Relaxed structures from a DFT study of the reaction N-H* + Ru(EtCp)(dmpd) → N-Ru(EtCp)* + Hdmpd (first ligand exchange; dmpd = 2,4-dimethylpentadienyl) on β-Si3N4(0001) with 6.0 NH2 and 6.0 NH per nm²

They can include metastable forms and reference structures, such as a clean host or a free molecule. Learned potentials proposed many of the starting structures, and made any amorphous part.

A slab (C14H65N69RuSi45), relaxed in r2SCAN+rVV10 with the first 60 atoms held:
194
Lattice="13.1581 0 0 -6.5791 11.3953 0 0 0 30" pbc="T T F"
H 10.907 0.976 6
H 6.859 1.361 6
H 1.971 1.461 6
H 4.328 4.775 6
H 0.28 5.159 6
H 8.55 5.26 6
H -2.251 8.573 6
H 6.859 8.958 6
H 1.971 9.058 6
H 4.546 1.866 6.36
H -0.657 2.727 6.36
H 9.269 3.005 6.359
H -2.033 5.664 6.36
H 5.922 6.525 6.36
H 2.689 6.803 6.359
H 4.546 9.463 6.36
H -0.657 10.323 6.36
H -3.89 10.602 6.359
N 8.772 0 7.197
Si 10.487 0.212 7.197
Si 7.731 1.379 7.197
Si 1.52 2.207 7.197
N -0.203 2.392 7.197
N 4.609 2.426 7.197
N 8.752 2.779 7.197
N 2.193 3.798 7.197
Si 3.908 4.011 7.197
Si 1.152 5.177 7.197
Si 8.099 6.006 7.197
N -1.97 6.225 7.197
N 6.376 6.191 7.197
N 2.173 6.577 7.197
N -4.386 7.597 7.197
Si -2.672 7.809 7.197
Si 7.731 8.975 7.197
Si 1.52 9.804 7.197
N -0.203 9.989 7.197
N 4.609 10.023 7.197
N -4.406 10.375 7.197
N 4.386 0 8.649
N 10.985 1.02 8.649
N 1.97 1.372 8.649
N 6.783 1.406 8.649
Si 5.059 1.591 8.649
Si -1.152 2.42 8.649
Si 9.251 3.586 8.649
N -2.193 3.799 8.649
N 4.406 4.818 8.649
N 0.203 5.205 8.649
N 8.549 5.171 8.649
Si -1.52 5.389 8.649
Si 5.427 6.218 8.649
Si 2.672 7.384 8.649
N 4.386 7.597 8.649
N -2.173 8.617 8.649
N 1.97 8.969 8.649
N 6.782 9.003 8.649
Si 5.059 9.188 8.649
Si -1.152 10.017 8.649
Si -3.908 11.183 8.649
N 8.772 0 10.13
Si 10.493 0.2 10.101
Si 7.738 1.39 10.102
Si 1.507 2.207 10.102
N -0.218 2.392 10.094
N 4.617 2.412 10.095
N 8.759 2.793 10.095
N 2.194 3.798 10.132
Si 3.915 3.998 10.102
Si 1.16 5.188 10.101
Si 8.085 6.007 10.102
N -1.961 6.212 10.095
N 6.36 6.19 10.095
N 2.181 6.59 10.093
N -4.386 7.597 10.133
Si -2.664 7.798 10.103
Si 7.738 8.987 10.102
Si 1.505 9.805 10.1
N -0.22 9.989 10.094
N 4.618 10.01 10.095
N -4.398 10.388 10.095
N 10.99 1.004 11.553
N 1.953 1.374 11.556
N 6.795 1.42 11.557
Si 5.076 1.586 11.556
Si -1.163 2.408 11.554
Si 9.247 3.602 11.556
N -2.192 3.798 11.65
N 4.413 4.799 11.557
N 0.216 5.215 11.555
N 8.534 5.176 11.557
Si -1.504 5.385 11.557
Si 5.416 6.207 11.557
Si 2.666 7.401 11.554
N -2.167 8.6 11.558
N 1.951 8.974 11.551
N 6.794 9.016 11.558
Si 5.074 9.186 11.558
Si -1.161 10.006 11.558
Si -3.911 11.197 11.557
N 4.386 -0.001 11.65
N 4.385 7.598 11.653
N -0.155 2.416 12.935
N 4.565 2.451 12.939
N 8.752 2.728 12.939
N 6.425 6.22 12.937
N -2.014 6.252 12.94
N 2.178 6.508 12.929
N -0.153 10.02 12.938
N 4.566 10.054 12.941
N -4.406 10.321 12.94
Si 10.479 0.233 13.019
Si 7.724 1.364 13.02
Si 1.539 2.204 13.019
Si 3.899 4.023 13.02
Si 1.145 5.152 13.016
Si 8.119 6.007 13.02
Si -2.678 7.825 13.022
Si 7.723 8.958 13.019
Si 1.543 9.809 13.017
N 8.775 0.004 13.183
N 2.194 3.792 13.188
N -4.384 7.598 13.189
H 4.152 1.817 13.623
H 9.511 2.681 13.617
H -0.501 3.088 13.618
H -2.429 5.619 13.623
H 2.943 6.457 13.602
H 6.084 6.894 13.621
H 4.119 9.422 13.607
H -3.648 10.277 13.62
H -0.493 10.693 13.624
N 10.913 1.146 14.42
N 6.726 1.296 14.432
N 2.098 1.373 14.428
N 4.338 4.931 14.423
N 0.148 5.084 14.426
N 8.678 5.176 14.43
N -2.235 8.726 14.429
N 2.124 8.941 14.378
N 6.716 8.891 14.431
H 1.81 7.985 14.454
H 6.052 9.645 14.544
H 1.786 0.424 14.571
H 11.892 1.344 14.571
H 6.061 2.044 14.566
H 8.365 4.224 14.56
H 5.317 5.134 14.566
H -0.52 5.822 14.592
H -1.256 8.937 14.564
H 10.451 0.86 15.271
H 7.23 1.094 15.285
H 2.062 1.913 15.281
H 3.888 4.649 15.282
H 0.599 4.77 15.272
H 8.601 5.711 15.283
H -2.671 8.415 15.286
H 7.226 8.716 15.286
H 2.128 9.388 15.286
H 4.297 7.736 15.95
H 1.922 6.524 16.147
H 2.223 11.123 16.646
H 0.564 10.292 16.716
C 3.827 7.424 16.872
H 3.992 10.796 16.876
C 2.568 6.777 16.975
H -0.215 8.694 17.044
C 2.986 10.678 17.274
C 0.508 9.436 17.377
Ru 2.453 8.724 18.027
C 4.336 7.602 18.197
C 2.293 6.551 18.361
H 5.282 8.055 18.457
C 2.899 10.715 18.701
H 1.414 6.067 18.764
C 0.626 9.569 18.793
H 5.018 10.848 19.002
C 3.389 7.062 19.129
H -0.709 7.95 19.234
C 1.728 10.263 19.383
C 4.096 11.091 19.531
H 10.681 0.775 19.714
C -0.326 8.853 19.713
H -1.186 9.492 19.935
H 5.231 5.525 20.504
H 1.792 10.227 20.468
H 4.103 10.584 20.497
H 3.651 4.758 20.637
C 3.576 6.927 20.606
H 0.143 8.575 20.658
C 4.25 5.604 20.976
H 4.177 7.765 20.972
H 2.604 6.998 21.102
H 4.383 5.518 22.056

A slab (C14H65N69RuSi45), relaxed in r2SCAN+rVV10 with the first 60 atoms held:
194
Lattice="13.1581 0 0 -6.5791 11.3953 0 0 0 30" pbc="T T F"
H 10.907 0.976 6
H 6.859 1.361 6
H 1.971 1.461 6
H 4.328 4.775 6
H 0.28 5.159 6
H 8.55 5.26 6
H -2.251 8.573 6
H 6.859 8.958 6
H 1.971 9.058 6
H 4.546 1.866 6.36
H -0.657 2.727 6.36
H 9.269 3.005 6.359
H -2.033 5.664 6.36
H 5.922 6.525 6.36
H 2.689 6.803 6.359
H 4.546 9.463 6.36
H -0.657 10.323 6.36
H -3.89 10.602 6.359
N 8.772 0 7.197
Si 10.487 0.212 7.197
Si 7.731 1.379 7.197
Si 1.52 2.207 7.197
N -0.203 2.392 7.197
N 4.609 2.426 7.197
N 8.752 2.779 7.197
N 2.193 3.798 7.197
Si 3.908 4.011 7.197
Si 1.152 5.177 7.197
Si 8.099 6.006 7.197
N -1.97 6.225 7.197
N 6.376 6.191 7.197
N 2.173 6.577 7.197
N -4.386 7.597 7.197
Si -2.672 7.809 7.197
Si 7.731 8.975 7.197
Si 1.52 9.804 7.197
N -0.203 9.989 7.197
N 4.609 10.023 7.197
N -4.406 10.375 7.197
N 4.386 0 8.649
N 10.985 1.02 8.649
N 1.97 1.372 8.649
N 6.783 1.406 8.649
Si 5.059 1.591 8.649
Si -1.152 2.42 8.649
Si 9.251 3.586 8.649
N -2.193 3.799 8.649
N 4.406 4.818 8.649
N 0.203 5.205 8.649
N 8.549 5.171 8.649
Si -1.52 5.389 8.649
Si 5.427 6.218 8.649
Si 2.672 7.384 8.649
N 4.386 7.597 8.649
N -2.173 8.617 8.649
N 1.97 8.969 8.649
N 6.782 9.003 8.649
Si 5.059 9.188 8.649
Si -1.152 10.017 8.649
Si -3.908 11.183 8.649
N 8.772 -0.001 10.131
Si 10.493 0.2 10.102
Si 7.738 1.39 10.102
Si 1.506 2.207 10.102
N -0.219 2.392 10.095
N 4.618 2.413 10.095
N 8.759 2.792 10.095
N 2.194 3.798 10.132
Si 3.915 3.999 10.102
Si 1.159 5.188 10.101
Si 8.085 6.006 10.102
N -1.962 6.211 10.095
N 6.36 6.191 10.095
N 2.182 6.589 10.093
N -4.386 7.597 10.132
Si -2.664 7.797 10.102
Si 7.738 8.987 10.102
Si 1.505 9.804 10.101
N -0.219 9.989 10.093
N 4.619 10.01 10.096
N -4.398 10.388 10.094
N 4.386 0 11.646
N 10.99 1.002 11.556
N 1.953 1.374 11.556
N 6.796 1.42 11.557
Si 5.077 1.586 11.556
Si -1.164 2.407 11.556
Si 9.245 3.601 11.556
N 10.964 3.797 11.649
N 4.415 4.8 11.558
N 0.215 5.216 11.555
N 8.53 5.175 11.557
Si -1.505 5.383 11.555
Si 5.417 6.209 11.557
Si 2.668 7.401 11.553
N 4.387 7.599 11.65
N -2.165 8.599 11.557
N 1.948 8.971 11.553
N 6.796 9.017 11.558
Si 5.075 9.187 11.56
Si -1.162 10.007 11.555
Si -3.91 11.198 11.554
N -0.155 2.419 12.936
N 4.565 2.448 12.94
N 8.75 2.727 12.939
N -2.019 6.247 12.938
N 6.421 6.222 12.941
N 2.19 6.5 12.926
N -0.157 10.027 12.935
N 4.565 10.052 12.944
N -4.4 10.321 12.937
Si 10.477 0.229 13.022
Si 7.724 1.362 13.023
Si 1.537 2.203 13.02
Si 3.899 4.019 13.017
Si 1.146 5.15 13.016
Si 8.117 6.008 13.02
Si -2.679 7.823 13.019
Si 7.727 8.96 13.019
Si 1.538 9.806 13.02
N 8.774 0.001 13.188
N 2.196 3.79 13.185
N -4.383 7.597 13.186
H 4.149 1.814 13.621
H 9.511 2.68 13.617
H -0.496 3.091 13.622
H -2.443 5.614 13.616
H 2.959 6.442 13.592
H 6.086 6.905 13.62
H 4.128 9.419 13.616
H -3.644 10.279 13.62
H -0.492 10.71 13.614
N 10.914 1.149 14.418
N 6.727 1.289 14.433
N 2.094 1.371 14.431
N 4.343 4.916 14.435
N 0.144 5.091 14.423
N 8.676 5.175 14.428
H 1.83 7.956 14.416
N -2.23 8.723 14.427
N 2.099 8.928 14.38
N 6.729 8.897 14.43
H 5.328 5.122 14.54
H -0.539 5.827 14.53
H -1.252 8.952 14.539
H 1.777 0.421 14.562
H 11.892 1.345 14.574
H 6.065 2.036 14.581
H 8.369 4.222 14.561
H 6.058 9.644 14.551
H 10.445 0.89 15.274
H 7.218 1.048 15.283
H 2.009 1.908 15.283
H 3.965 4.516 15.285
H 0.639 4.92 15.287
H 8.614 5.71 15.283
H -2.642 8.394 15.288
H 7.24 8.723 15.286
H 2.074 9.35 15.299
H 2.76 6.538 16.047
H 3.981 10.293 16.304
H 0.318 7.593 16.414
H 4.883 8.738 16.467
H 2.349 11.088 16.621
C 2.291 6.74 17
C 4.234 9.464 16.951
C 1.003 7.305 17.197
H 0.68 10.713 17.218
C 1.75 10.621 17.395
Ru 2.521 8.691 18.02
C 2.883 6.536 18.285
C 4.43 9.626 18.355
H 3.86 6.113 18.47
H 5.906 8.077 18.492
C 0.795 7.453 18.605
C 2.143 10.67 18.768
C 5.596 8.966 19.042
H -0.097 7.839 19.077
H 6.451 9.649 19.065
C 3.456 10.278 19.174
C 1.961 6.978 19.289
H 0.14 10.711 19.531
C 1.143 11.005 19.841
H 7.705 0.69 20.018
H 5.363 8.68 20.069
H 3.639 10.255 20.245
H 2.15 4.66 20.786
C 2.127 6.832 20.767
H 1.375 10.51 20.786
H 0.554 5.36 21.042
H 3.183 6.945 21.025
C 1.614 5.479 21.269
H 1.592 7.64 21.274
H 1.746 5.384 22.348

A slab (C14H65N69RuSi45), relaxed in r2SCAN+rVV10 with the first 60 atoms held:
194
Lattice="13.1581 0 0 -6.5791 11.3953 0 0 0 30" pbc="T T F"
H 10.907 0.976 6
H 6.859 1.361 6
H 1.971 1.461 6
H 4.328 4.775 6
H 0.28 5.159 6
H 8.55 5.26 6
H -2.251 8.573 6
H 6.859 8.958 6
H 1.971 9.058 6
H 4.546 1.866 6.36
H -0.657 2.727 6.36
H 9.269 3.005 6.359
H -2.033 5.664 6.36
H 5.922 6.525 6.36
H 2.689 6.803 6.359
H 4.546 9.463 6.36
H -0.657 10.323 6.36
H -3.89 10.602 6.359
N 8.772 0 7.197
Si 10.487 0.212 7.197
Si 7.731 1.379 7.197
Si 1.52 2.207 7.197
N -0.203 2.392 7.197
N 4.609 2.426 7.197
N 8.752 2.779 7.197
N 2.193 3.798 7.197
Si 3.908 4.011 7.197
Si 1.152 5.177 7.197
Si 8.099 6.006 7.197
N -1.97 6.225 7.197
N 6.376 6.191 7.197
N 2.173 6.577 7.197
N -4.386 7.597 7.197
Si -2.672 7.809 7.197
Si 7.731 8.975 7.197
Si 1.52 9.804 7.197
N -0.203 9.989 7.197
N 4.609 10.023 7.197
N -4.406 10.375 7.197
N 4.386 0 8.649
N 10.985 1.02 8.649
N 1.97 1.372 8.649
N 6.783 1.406 8.649
Si 5.059 1.591 8.649
Si -1.152 2.42 8.649
Si 9.251 3.586 8.649
N -2.193 3.799 8.649
N 4.406 4.818 8.649
N 0.203 5.205 8.649
N 8.549 5.171 8.649
Si -1.52 5.389 8.649
Si 5.427 6.218 8.649
Si 2.672 7.384 8.649
N 4.386 7.597 8.649
N -2.173 8.617 8.649
N 1.97 8.969 8.649
N 6.782 9.003 8.649
Si 5.059 9.188 8.649
Si -1.152 10.017 8.649
Si -3.908 11.183 8.649
N 8.772 -0.001 10.131
Si 10.493 0.2 10.102
Si 7.738 1.39 10.102
Si 1.506 2.207 10.102
N -0.219 2.392 10.095
N 4.618 2.413 10.095
N 8.759 2.793 10.095
N 2.194 3.798 10.132
Si 3.915 3.999 10.102
Si 1.159 5.188 10.101
Si 8.085 6.006 10.102
N -1.962 6.211 10.095
N 6.36 6.191 10.095
N 2.182 6.589 10.093
N -4.386 7.597 10.132
Si -2.664 7.798 10.102
Si 7.738 8.987 10.102
Si 1.505 9.804 10.101
N -0.219 9.989 10.093
N 4.619 10.01 10.095
N -4.398 10.388 10.094
N 4.386 0 11.646
N 10.99 1.002 11.556
N 1.953 1.374 11.556
N 6.796 1.42 11.557
Si 5.077 1.586 11.556
Si -1.164 2.407 11.556
Si 9.245 3.602 11.556
N 10.964 3.798 11.649
N 4.415 4.8 11.558
N 0.215 5.216 11.556
N 8.53 5.175 11.557
Si -1.505 5.384 11.556
Si 5.417 6.209 11.557
Si 2.668 7.4 11.553
N 4.387 7.599 11.65
N -2.165 8.599 11.557
N 1.948 8.97 11.552
N 6.796 9.017 11.558
Si 5.075 9.187 11.56
Si -1.162 10.007 11.556
Si -3.911 11.197 11.555
N -0.156 2.42 12.936
N 4.564 2.449 12.94
N 8.751 2.728 12.939
N -2.019 6.248 12.938
N 6.421 6.222 12.941
N 2.191 6.5 12.926
N -0.156 10.027 12.936
N 4.565 10.053 12.944
N -4.401 10.321 12.938
Si 10.477 0.23 13.022
Si 7.724 1.363 13.022
Si 1.537 2.203 13.02
Si 3.898 4.02 13.017
Si 1.146 5.15 13.017
Si 8.116 6.008 13.021
Si -2.679 7.823 13.019
Si 7.726 8.96 13.02
Si 1.539 9.807 13.018
N 8.773 0.002 13.188
N 2.196 3.79 13.185
N -4.384 7.597 13.187
H 4.148 1.815 13.621
H 9.512 2.68 13.616
H -0.497 3.092 13.622
H -2.442 5.615 13.616
H 2.958 6.442 13.595
H 6.086 6.905 13.62
H 4.127 9.42 13.615
H -3.645 10.278 13.62
H -0.49 10.713 13.612
N 10.915 1.15 14.417
N 6.726 1.291 14.432
N 2.094 1.371 14.431
N 4.341 4.916 14.437
N 0.144 5.092 14.423
N 8.676 5.175 14.428
H 1.849 7.954 14.408
N -2.231 8.725 14.426
N 2.105 8.93 14.377
N 6.726 8.894 14.431
H 5.326 5.122 14.54
H -0.538 5.828 14.534
H -1.254 8.959 14.535
H 1.776 0.421 14.561
H 11.893 1.347 14.571
H 6.063 2.039 14.576
H 8.369 4.223 14.562
H 6.055 9.639 14.556
H 10.447 0.892 15.274
H 7.22 1.058 15.283
H 2.007 1.908 15.283
H 3.967 4.509 15.284
H 0.639 4.918 15.288
H 8.616 5.71 15.283
H -2.639 8.394 15.289
H 7.233 8.711 15.286
H 2.06 9.35 15.296
H 2.754 6.496 16.251
H 0.353 7.696 16.254
H 3.917 10.274 16.258
H 4.757 8.69 16.454
H 2.322 11.144 16.566
C 4.142 9.453 16.925
C 2.188 6.779 17.129
C 0.927 7.431 17.129
H 0.648 10.853 17.197
C 1.717 10.727 17.363
Ru 2.407 8.788 18.035
C 4.366 9.651 18.32
C 2.609 6.623 18.485
C 0.568 7.684 18.492
H 5.788 8.055 18.483
C 2.132 10.803 18.729
H 3.529 6.156 18.804
H -0.347 8.149 18.829
C 5.523 8.975 19.007
H 6.401 9.628 18.984
C 3.434 10.372 19.128
C 1.603 7.177 19.341
H 0.144 10.952 19.519
C 1.164 11.211 19.806
H 7.774 0.901 19.951
H 5.307 8.734 20.049
H 3.637 10.39 20.196
C 1.549 7.124 20.836
H 1.389 10.734 20.762
H 1.124 6.156 21.131
H 3.616 6.561 21.206
H 0.842 7.882 21.184
H 3.306 8.294 21.29
C 2.892 7.312 21.527
H 2.789 7.232 22.61

A slab (C14H65N69RuSi45), relaxed in r2SCAN+rVV10 with the first 60 atoms held:
194
Lattice="13.1581 0 0 -6.5791 11.3953 0 0 0 30" pbc="T T F"
H 10.907 0.976 6
H 6.859 1.361 6
H 1.971 1.461 6
H 4.328 4.775 6
H 0.28 5.159 6
H 8.55 5.26 6
H -2.251 8.573 6
H 6.859 8.958 6
H 1.971 9.058 6
H 4.546 1.866 6.36
H -0.657 2.727 6.36
H 9.268 3.005 6.359
H -2.033 5.664 6.36
H 5.922 6.525 6.36
H 2.69 6.803 6.359
H 4.546 9.463 6.36
H -0.657 10.323 6.36
H -3.89 10.602 6.359
N 8.772 0 7.197
Si 10.487 0.212 7.197
Si 7.731 1.378 7.197
Si 1.52 2.207 7.197
N -0.203 2.392 7.197
N 4.609 2.426 7.197
N 8.752 2.779 7.197
N 2.193 3.798 7.197
Si 3.908 4.011 7.197
Si 1.152 5.177 7.197
Si 8.099 6.006 7.197
N -1.97 6.225 7.197
N 6.376 6.19 7.197
N 2.173 6.577 7.197
N -4.386 7.597 7.197
Si -2.672 7.809 7.197
Si 7.731 8.975 7.197
Si 1.52 9.804 7.197
N -0.203 9.989 7.197
N 4.609 10.023 7.197
N -4.406 10.375 7.197
N 4.386 0 8.649
N 10.985 1.02 8.649
N 1.97 1.372 8.649
N 6.782 1.406 8.649
Si 5.059 1.591 8.649
Si -1.152 2.42 8.649
Si 9.251 3.586 8.649
N -2.193 3.798 8.649
N 4.406 4.818 8.649
N 0.203 5.205 8.649
N 8.549 5.171 8.649
Si -1.52 5.39 8.649
Si 5.427 6.218 8.649
Si 2.672 7.384 8.649
N 4.386 7.597 8.649
N -2.173 8.617 8.649
N 1.97 8.969 8.649
N 6.782 9.003 8.649
Si 5.059 9.188 8.649
Si -1.152 10.017 8.649
Si -3.908 11.183 8.649
N 8.772 0 10.13
Si 10.493 0.201 10.102
Si 7.738 1.391 10.102
Si 1.506 2.207 10.103
N -0.218 2.392 10.095
N 4.617 2.412 10.095
N 8.76 2.793 10.095
N 2.194 3.798 10.134
Si 3.915 3.998 10.103
Si 1.159 5.188 10.101
Si 8.085 6.007 10.102
N -1.961 6.212 10.096
N 6.36 6.19 10.095
N 2.181 6.59 10.093
N -4.386 7.597 10.132
Si -2.664 7.798 10.103
Si 7.737 8.987 10.102
Si 1.505 9.805 10.1
N -0.219 9.989 10.094
N 4.617 10.01 10.095
N -4.399 10.389 10.095
N 10.991 1.004 11.556
N 1.951 1.375 11.558
N 6.795 1.421 11.557
Si 5.076 1.585 11.556
Si -1.163 2.409 11.556
Si 9.247 3.603 11.557
N 4.414 4.797 11.559
N 0.216 5.216 11.556
N 8.532 5.176 11.557
Si -1.504 5.386 11.558
Si 5.415 6.207 11.557
Si 2.666 7.402 11.553
N 4.385 7.597 11.65
N -2.167 8.599 11.557
N 1.95 8.973 11.552
N 6.794 9.017 11.557
Si 5.074 9.185 11.557
Si -1.161 10.005 11.557
Si -3.911 11.197 11.556
N -2.193 11.394 11.648
N -2.192 3.799 11.65
N -0.157 2.417 12.939
N 4.561 2.445 12.939
N 8.752 2.729 12.94
N 6.424 6.224 12.937
N -2.015 6.252 12.94
N 2.183 6.508 12.93
N -0.154 10.022 12.937
N 4.563 10.051 12.94
N -4.404 10.32 12.939
Si 10.478 0.229 13.02
Si 7.724 1.366 13.021
Si 1.537 2.203 13.024
Si 3.901 4.019 13.022
Si 1.146 5.153 13.017
Si 8.118 6.008 13.02
Si -2.68 7.825 13.021
Si 7.724 8.959 13.019
Si 1.542 9.812 13.016
N 8.775 0.006 13.179
N 2.195 3.792 13.195
N -4.385 7.598 13.187
H 4.147 1.812 13.622
H 9.509 2.685 13.622
H -0.503 3.088 13.624
H -2.428 5.619 13.624
H 2.955 6.454 13.594
H 6.083 6.899 13.62
H 4.121 9.418 13.609
H -3.644 10.272 13.617
H -0.493 10.698 13.621
N 10.913 1.129 14.431
N 6.729 1.296 14.433
N 2.094 1.368 14.431
N 4.354 4.923 14.421
N 0.144 5.093 14.425
N 8.675 5.177 14.431
N -2.238 8.729 14.425
N 6.719 8.898 14.43
N 2.119 8.95 14.385
H 5.334 5.139 14.537
H 1.786 8 14.463
H 6.059 9.656 14.541
H 1.789 0.414 14.56
H 11.892 1.323 14.585
H 6.059 2.041 14.566
H 8.36 4.226 14.562
H -0.514 5.843 14.576
H -1.259 8.941 14.555
H 10.454 0.819 15.276
H 7.237 1.102 15.286
H 2.038 1.899 15.289
H 3.941 4.615 15.29
H 0.612 4.819 15.277
H 8.596 5.713 15.284
H -2.664 8.416 15.286
H 7.232 8.728 15.285
H 2.076 9.405 15.288
H 2.347 6.507 15.813
H 4.399 8.15 16.282
H 0.017 9.643 16.598
H 2.08 3.825 16.685
H -0.431 7.897 16.741
C 2.755 6.742 16.783
H 1.403 10.829 16.821
C 3.85 7.605 17.036
C 0.072 8.746 17.202
H 3.173 10.887 17.216
C 2.192 10.503 17.489
H 0.359 5.437 17.558
C 1.741 3.791 17.725
H 0.96 3.032 17.8
C 2.281 6.217 18.031
Ru 2.038 8.41 18.035
C 1.228 5.165 18.167
H 2.59 3.475 18.334
C 4.071 7.633 18.448
C -0.001 8.786 18.628
H -1.036 6.913 18.796
C 1.964 10.383 18.894
H 4.839 8.195 18.958
C 3.107 6.774 19.061
H 0.881 5.119 19.202
C -0.882 7.823 19.377
C 0.857 9.633 19.394
H -1.867 8.271 19.542
H 3.959 10.938 19.453
C 2.957 10.928 19.885
H 9.283 0.565 20.143
H 3.028 6.555 20.116
H -0.465 7.55 20.348
H 0.808 9.513 20.474
H 2.981 10.343 20.806

A slab (C7H53N69RuSi45), relaxed in r2SCAN+rVV10 with the first 60 atoms held:
175
Lattice="13.1581 0 0 -6.5791 11.3953 0 0 0 30" pbc="T T F"
H 10.907 0.976 6
H 6.859 1.361 6
H 1.971 1.461 6
H 4.328 4.775 6
H 0.28 5.159 6
H 8.55 5.26 6
H -2.251 8.573 6
H 6.859 8.958 6
H 1.971 9.058 6
H 4.546 1.866 6.36
H -0.657 2.727 6.36
H 9.269 3.005 6.359
H -2.033 5.664 6.36
H 5.922 6.525 6.36
H 2.689 6.803 6.359
H 4.546 9.463 6.36
H -0.657 10.323 6.36
H -3.89 10.602 6.359
N 8.772 0 7.197
Si 10.487 0.212 7.197
Si 7.731 1.379 7.197
Si 1.52 2.207 7.197
N -0.203 2.392 7.197
N 4.609 2.426 7.197
N 8.752 2.779 7.197
N 2.193 3.798 7.197
Si 3.908 4.011 7.197
Si 1.152 5.177 7.197
Si 8.099 6.006 7.197
N -1.97 6.225 7.197
N 6.376 6.191 7.197
N 2.173 6.577 7.197
N -4.386 7.597 7.197
Si -2.672 7.809 7.197
Si 7.731 8.975 7.197
Si 1.52 9.804 7.197
N -0.203 9.989 7.197
N 4.609 10.023 7.197
N -4.406 10.375 7.197
N 4.386 0 8.649
N 10.985 1.02 8.649
N 1.97 1.372 8.649
N 6.783 1.406 8.649
Si 5.059 1.591 8.649
Si -1.152 2.42 8.649
Si 9.251 3.586 8.649
N -2.193 3.799 8.649
N 4.406 4.818 8.649
N 0.203 5.205 8.649
N 8.549 5.171 8.649
Si -1.52 5.389 8.649
Si 5.427 6.218 8.649
Si 2.672 7.384 8.649
N 4.386 7.597 8.649
N -2.173 8.617 8.649
N 1.97 8.969 8.649
N 6.782 9.003 8.649
Si 5.059 9.188 8.649
Si -1.152 10.017 8.649
Si -3.908 11.183 8.649
N 8.769 0.003 10.097
Si 10.488 0.208 10.106
Si 7.739 1.394 10.096
Si 1.504 2.206 10.104
N -0.22 2.394 10.099
N 4.601 2.408 10.092
N 8.763 2.796 10.099
N 2.188 3.798 10.13
Si 3.907 3.995 10.098
Si 1.155 5.187 10.103
Si 8.089 6.008 10.101
N -1.96 6.213 10.096
N 6.363 6.183 10.094
N 2.18 6.585 10.093
N -4.381 7.598 10.129
Si -2.661 7.799 10.104
Si 7.743 8.986 10.1
Si 1.509 9.809 10.091
N -0.219 9.985 10.104
N 4.611 10.01 10.09
N -4.396 10.391 10.098
N 6.782 1.446 11.537
N 1.965 8.967 11.538
Si 5.073 9.162 11.53
N 10.98 1.014 11.56
N 1.954 1.38 11.561
Si 5.068 1.592 11.556
Si -1.165 2.402 11.564
Si 9.253 3.609 11.56
N 4.404 4.792 11.556
N 0.216 5.224 11.56
N 8.535 5.182 11.557
Si -1.504 5.389 11.56
Si 5.415 6.19 11.55
Si 2.666 7.39 11.553
N 4.387 7.575 11.637
N -2.169 8.599 11.565
N 6.795 8.997 11.55
Si -1.149 9.995 11.578
Si -3.906 11.202 11.559
N -2.188 3.802 11.657
N -2.182 11.389 11.668
N 4.565 2.454 12.946
N 6.417 6.204 12.938
N -2.023 6.256 12.942
N 4.545 10.033 12.88
N -4.415 10.329 12.937
N 8.757 0.041 12.984
Si 10.478 0.213 13.033
Si 7.719 1.388 12.988
Si 1.523 2.205 13.029
N -0.178 2.386 12.962
N 8.736 2.761 12.953
Si 3.886 4.019 13.019
Si 1.136 5.172 13.028
Si 8.113 6.005 13.022
N 2.164 6.545 12.956
Si -2.693 7.825 13.026
Si 7.721 8.967 13.012
Si 1.576 9.856 12.964
N -0.135 9.971 12.979
N 2.18 3.802 13.182
N 8.758 7.598 13.188
H 4.16 1.819 13.633
H -2.424 5.619 13.628
H 2.926 6.46 13.628
H 6.043 6.845 13.634
H -3.667 10.286 13.629
H -0.445 10.699 13.628
H 9.457 2.722 13.669
H -0.524 3.042 13.661
H 4.711 9.546 13.748
N 6.756 1.241 14.416
N 2.108 1.386 14.436
N 4.321 4.935 14.428
N 0.131 5.09 14.432
N 8.668 5.191 14.443
H 2.952 8.577 14.401
N -2.27 8.733 14.433
N 6.729 8.957 14.445
N 2.21 9.258 14.522
H 1.78 0.443 14.583
N 10.72 0.714 14.636
H 6.108 1.984 14.633
H 8.342 4.25 14.609
H 5.307 5.091 14.581
H -0.518 5.849 14.581
H -1.3 8.976 14.566
H 6.328 9.842 14.734
H 11.523 1.242 14.95
H 1.5 8.765 15.057
H 7.298 0.959 15.229
H 7.19 8.529 15.237
H 2.036 1.931 15.284
H 3.873 4.61 15.274
H 0.626 4.857 15.282
H 8.644 5.748 15.286
H -2.709 8.433 15.291
Ru 3.058 10.974 15.945
H 4.563 7.965 16.071
C 4.743 7.839 17.141
H 5.609 7.183 17.257
H 5.88 9.657 17.394
H 0.629 11.124 17.545
C 9.223 0.742 17.633
H 8.969 1.792 17.604
H 3.884 7.327 17.576
C 1.705 11.037 17.599
C 10.539 0.197 17.726
H 2.026 8.828 17.658
C 2.444 9.824 17.68
C 3.846 10.147 17.699
H 11.463 0.756 17.78
C 4.986 9.185 17.814
H 5.199 9.025 18.88
